Relaxed crystal structures

Cs2TlGaO4 (I-4), relaxed in r2SCAN:
{"group": "I-4", "cell": {"a": 6.26, "c": 8.105}, "sites": [["Ga", "2a", 0, 0, 0], ["Tl", "2c", 0, 0.5, 0.25], ["Cs", "2b", 0, 0, 0.5], ["Cs", "2d", 0, 0.5, 0.75], ["O", "8g", 0.1182, 0.2249, 0.1184]]}

LiMnGa2O4(OH)6 (P31m), relaxed in r2SCAN:
{"group": "P31m", "cell": {"a": 5.26, "c": 9.007}, "sites": [["Li", "1a", 0, 0, 0.0165], ["Ga", "2b", "1/3", "2/3", -0.0015], ["O", "3c", 0.3574, 0, 0.1109], ["H", "3c", 0.3646, 0, 0.2191], ["O", "3c", 0.2848, 0, 0.4136], ["Mn", "1a", 0, 0, 0.4729], ["O", "1a", 0, 0, 0.6523], ["O", "3c", 0.6466, 0, 0.89], ["H", "3c", 0.7023, 0, 0.7876]]}

K4MnGa3O8(OH)4 (P-4), relaxed in r2SCAN:
{"group": "P-4", "cell": {"a": 5.709, "c": 10.335}, "sites": [["Ga", "1a", 0, 0, 0], ["Ga", "2g", 0, 0.5, 0.1724], ["K", "1c", 0.5, 0.5, 0], ["K", "2g", 0, 0.5, 0.8159], ["K", "1d", 0.5, 0.5, 0.5], ["Mn", "1b", 0, 0, 0.5], ["O", "4h", 0.1317, 0.2567, 0.0824], ["O", "4h", 0.2451, 0.6211, 0.271], ["O", "4h", 0.2146, 0.0782, 0.4108], ["H", "4h", 0.1795, 0.7569, 0.3127]]}

K4MnGa3O8(OH)4 (P1), relaxed in r2SCAN:
{"group": "P1", "cell": {"a": 5.549, "b": 5.558, "c": 10.815, "alpha": 87.42, "beta": 91.02, "gamma": 89.85}, "sites": [["Ga", "1a", 0, 0, 0], ["Ga", "1a", 0.0047, 0.4892, 0.1775], ["Ga", "1a", 0.4975, 0.0078, 0.8225], ["K", "1a", 0.5018, 0.4892, 0.0008], ["K", "1a", -0.0139, 0.5231, 0.8053], ["K", "1a", 0.4913, -0.0307, 0.1974], ["K", "1a", 0.5587, 0.5352, 0.4993], ["Mn", "1a", 0.0563, -0.0382, 0.4966], ["O", "1a", 0.1288, 0.246, 0.0885], ["O", "1a", 0.8688, 0.7411, 0.0876], ["O", "1a", 0.2556, 0.8747, 0.9166], ["O", "1a", 0.7495, 0.1358, 0.9071], ["O", "1a", 0.2662, 0.5774, 0.2745], ["O", "1a", 0.7397, 0.3781, 0.2692], ["O", "1a", 0.5927, 0.7546, 0.7282], ["O", "1a", 0.3902, 0.2824, 0.7298], ["O", "1a", 0.3059, 0.0472, 0.4387], ["O", "1a", 0.8566, 0.9302, 0.3899], ["O", "1a", 0.0939, 0.7103, 0.5714], ["O", "1a", 0.9658, 0.1612, 0.5873], ["H", "1a", 0.4012, 0.4683, 0.2663], ["H", "1a", 0.7943, 0.2359, 0.317], ["H", "1a", 0.4837, 0.6186, 0.7357], ["H", "1a", 0.2582, 0.2359, 0.6764]]}

K5Ga2O5(NO3) (P-62c), relaxed in r2SCAN:
{"group": "P-62c", "cell": {"a": 5.46, "c": 20.063}, "sites": [["Ga", "4f", "1/3", "2/3", 0.0338], ["O", "4f", "1/3", "2/3", 0.1239], ["O", "6g", 0.3682, 0, 0], ["K", "2c", "1/3", "2/3", 0.25], ["K", "4f", "2/3", "1/3", 0.1311], ["K", "4e", 0, 0, 0.0845], ["N", "2b", 0, 0, 0.25], ["O", "6h", 0.2655, 0.1327, 0.25]]}

K3MnGa2O6(OH)4 (C2), relaxed in r2SCAN:
{"group": "C2", "cell": {"a": 18.574, "b": 5.732, "c": 5.229, "beta": 86.06}, "sites": [["Mn", "2a", 0, -0.0312, 0], ["K", "2b", 0, 0.49, 0.5], ["Ga", "4c", 0.2012, 0.4905, 0.0231], ["K", "4c", 0.1716, 0.9836, 0.4906], ["O", "4c", 0.2569, 0.248, 0.1313], ["O", "4c", 0.1405, 0.5764, 0.3025], ["O", "4c", 0.1427, 0.3642, 0.7781], ["O", "4c", 0.0522, 0.8117, 0.8189], ["O", "4c", 0.0473, 0.1311, 0.1736], ["H", "4c", 0.1471, 0.4907, 0.4601], ["H", "4c", 0.1041, 0.2954, 0.8865]]}

K8MnGa4Al3O16(OH)4 (P1), relaxed in r2SCAN:
{"group": "P1", "cell": {"a": 5.513, "b": 5.517, "c": 18.518, "alpha": 88.64, "beta": 90.87, "gamma": 89.91}, "sites": [["Al", "1a", 0, 0, 0], ["Al", "1a", 0.5457, 0.4964, 0.2079], ["Al", "1a", 0.5225, 0.5098, 0.7925], ["Ga", "1a", 0.0371, 0.493, 0.1047], ["Ga", "1a", 0.4973, 0.0002, 0.8956], ["Ga", "1a", 0.5372, 0.997, 0.3102], ["Ga", "1a", 1.027, 0.5272, 0.6901], ["K", "1a", 0.5185, 0.5239, 0.0005], ["K", "1a", 0.5286, 0.0209, 0.1046], ["K", "1a", 0.022, 0.4803, 0.8963], ["K", "1a", 0.0456, 0.9704, 0.2035], ["K", "1a", -0.0034, -0.0075, 0.7967], ["K", "1a", 0.4979, 0.0449, 0.6785], ["K", "1a", 1.0216, 0.4673, 0.323], ["K", "1a", 0.0828, 0.0513, 0.499], ["Mn", "1a", 0.5826, 0.4787, 0.4991], ["O", "1a", 0.1291, 0.2454, 0.0461], ["O", "1a", 0.9058, 0.76, 0.057], ["O", "1a", 0.3211, 0.602, 0.1463], ["O", "1a", 0.8062, 0.3758, 0.1671], ["O", "1a", 0.6489, 0.7479, 0.2564], ["O", "1a", 0.4156, 0.2526, 0.2573], ["O", "1a", 0.2196, 0.8937, 0.9407], ["O", "1a", 0.7357, 0.1161, 0.9562], ["O", "1a", 0.6234, 0.7276, 0.8542], ["O", "1a", 0.3998, 0.2448, 0.8326], ["O", "1a", 0.7829, 0.4111, 0.747], ["O", "1a", 0.2865, 0.6441, 0.7401], ["O", "1a", 0.7938, 0.0783, 0.3704], ["O", "1a", 0.2653, 0.891, 0.3622], ["O", "1a", 0.1082, 0.278, 0.6301], ["O", "1a", 0.9195, 0.8071, 0.639], ["O", "1a", 0.8373, 0.5572, 0.4663], ["O", "1a", 0.3831, 0.4517, 0.436], ["O", "1a", 0.6116, 0.2248, 0.5413], ["O", "1a", 0.4954, 0.6819, 0.5531], ["H", "1a", 0.9338, 0.9751, 0.3631], ["H", "1a", 0.32, 0.7524, 0.3913], ["H", "1a", 1.0064, 0.1361, 0.6376], ["H", "1a", 0.7902, 0.7591, 0.6064]]}

K6MnGa3O8(OH)4F2 (P1), relaxed in r2SCAN:
{"group": "P1", "cell": {"a": 5.486, "b": 5.316, "c": 14.49, "alpha": 88.83, "beta": 76.43, "gamma": 90.05}, "sites": [["Ga", "1a", 0, 0, 0], ["Ga", "1a", 0.864, 0.4962, 0.1375], ["Ga", "1a", 0.6026, 0.0155, 0.8608], ["K", "1a", 0.4516, 0.4591, 0.0038], ["K", "1a", 0.0849, 0.574, 0.8346], ["K", "1a", 0.4141, 0.9535, 0.1519], ["K", "1a", 0.7791, 0.4988, 0.608], ["K", "1a", 0.3985, 0.553, 0.4011], ["K", "1a", 0.9018, 0.0233, 0.3659], ["Mn", "1a", 0.2404, 0.9919, 0.6011], ["F", "1a", 0.431, 0.0621, 0.3292], ["F", "1a", 0.8802, 0.5431, 0.4321], ["O", "1a", 0.0305, 0.2088, 0.0959], ["O", "1a", 0.8223, 0.7104, 0.0423], ["O", "1a", 0.3217, 0.8967, 0.945], ["O", "1a", 0.8357, 0.1515, 0.9165], ["O", "1a", 0.0372, 0.647, 0.2163], ["O", "1a", 0.5301, 0.4346, 0.2016], ["O", "1a", 0.7091, 0.7672, 0.7737], ["O", "1a", 0.5138, 0.2942, 0.7945], ["O", "1a", 0.4959, 0.1119, 0.5411], ["O", "1a", 0.0294, 1.0267, 0.5432], ["O", "1a", 0.2783, 0.6966, 0.619], ["O", "1a", 0.1561, 0.1337, 0.6996], ["H", "1a", 0.1726, 0.5373, 0.2239], ["H", "1a", 0.5141, 0.2968, 0.2492], ["H", "1a", 0.6159, 0.6096, 0.7896], ["H", "1a", 0.4017, 0.2277, 0.758]]}

K8MnGa4Al3O16(OH)4 (P1), relaxed in r2SCAN:
{"group": "P1", "cell": {"a": 5.5, "b": 5.506, "c": 18.764, "alpha": 91.05, "beta": 89.26, "gamma": 89.89}, "sites": [["Al", "1a", 0.065, 0.065, 0], ["Ga", "1a", 1.0295, 0.5732, 0.1037], ["Ga", "1a", 0.5665, 1.0528, 0.8966], ["Al", "1a", 0.5215, 0.5938, 0.2059], ["Al", "1a", 0.5416, 0.5485, 0.7945], ["Ga", "1a", 0.5284, 1.11, 0.307], ["Ga", "1a", 1.039, 0.5558, 0.6934], ["K", "1a", 0.5491, 0.5898, -0.0007], ["K", "1a", 0.5351, 0.102, 0.1026], ["K", "1a", 0.0441, 0.5328, 0.8969], ["K", "1a", 0.0192, 0.0673, 0.1998], ["K", "1a", 0.0664, 0.033, 0.7978], ["K", "1a", 0.0473, 0.5845, 0.3191], ["K", "1a", 0.5669, 0.0663, 0.6711], ["K", "1a", -0.003, 0.1866, 0.4911], ["Mn", "1a", 0.5054, 0.599, 0.4965], ["O", "1a", 1.1607, 0.831, 0.0558], ["O", "1a", -0.0637, 0.3147, 0.0471], ["O", "1a", 0.2602, 0.4665, 0.1662], ["O", "1a", 0.7457, 0.6898, 0.1451], ["O", "1a", 0.4173, 0.8537, 0.2535], ["O", "1a", 0.6527, 0.3583, 0.2556], ["O", "1a", 0.8446, 0.9517, 0.9415], ["O", "1a", 0.329, 0.1766, 0.9573], ["O", "1a", 0.6647, 0.2912, 0.8356], ["O", "1a", 0.4394, 0.7752, 0.8556], ["O", "1a", 0.7767, 0.6748, 0.7429], ["O", "1a", 0.2806, 0.4436, 0.7497], ["O", "1a", 0.2675, 0.1971, 0.3657], ["O", "1a", 0.7961, 1.0052, 0.3599], ["O", "1a", -0.0343, 0.3087, 0.6293], ["O", "1a", 1.1415, 0.8329, 0.6438], ["O", "1a", 0.6601, 0.5616, 0.4242], ["O", "1a", 0.6408, 0.7945, 0.5451], ["O", "1a", 0.4893, 0.3466, 0.5363], ["O", "1a", 0.2352, 0.6924, 0.4801], ["H", "1a", 0.127, 0.0941, 0.3574], ["H", "1a", 0.7365, 0.8687, 0.3869], ["H", "1a", 0.0499, 0.1572, 0.6392], ["H", "1a", 1.159, 0.7849, 0.5943]]}
